Relaxed crystal structures

K2SiN2 (Ibam), relaxed in r2SCAN:
{"group": "Ibam", "cell": {"a": 6.285, "b": 10.744, "c": 4.877}, "sites": [["K", "8j", 0.1441, 0.3441, 0], ["Si", "4a", 0, 0, 0.25], ["N", "8j", 0.1483, 0.0834, 0]]}

Ca2Si5N8 (Cc), relaxed in r2SCAN:
{"group": "Cc", "cell": {"a": 14.338, "b": 5.599, "c": 9.679, "beta": 111.99}, "sites": [["Ca", "4a", 0, 0.2361, 0], ["Ca", "4a", 0.1093, 0.2464, 0.6957], ["Si", "4a", 0.0571, 0.1941, 0.3511], ["Si", "4a", 0.2538, 0.0034, 0.061], ["Si", "4a", 0.2552, 0.2904, 0.3159], ["Si", "4a", 0.3549, 0.4977, 0.124], ["Si", "4a", 0.3618, 0.208, 0.866], ["N", "4a", 0.1283, 0.0098, 0.4944], ["N", "4a", 0.1306, 0.3437, 0.271], ["N", "4a", 0.2949, 0.258, 0.1677], ["N", "4a", 0.295, 0.017, 0.4138], ["N", "4a", 0.3027, 0.2476, 0.6737], ["N", "4a", 0.3331, 0.4859, 0.9329], ["N", "4a", 0.4803, 0.4968, 0.7155], ["N", "4a", 0.4861, 0.1395, 0.9275]]}
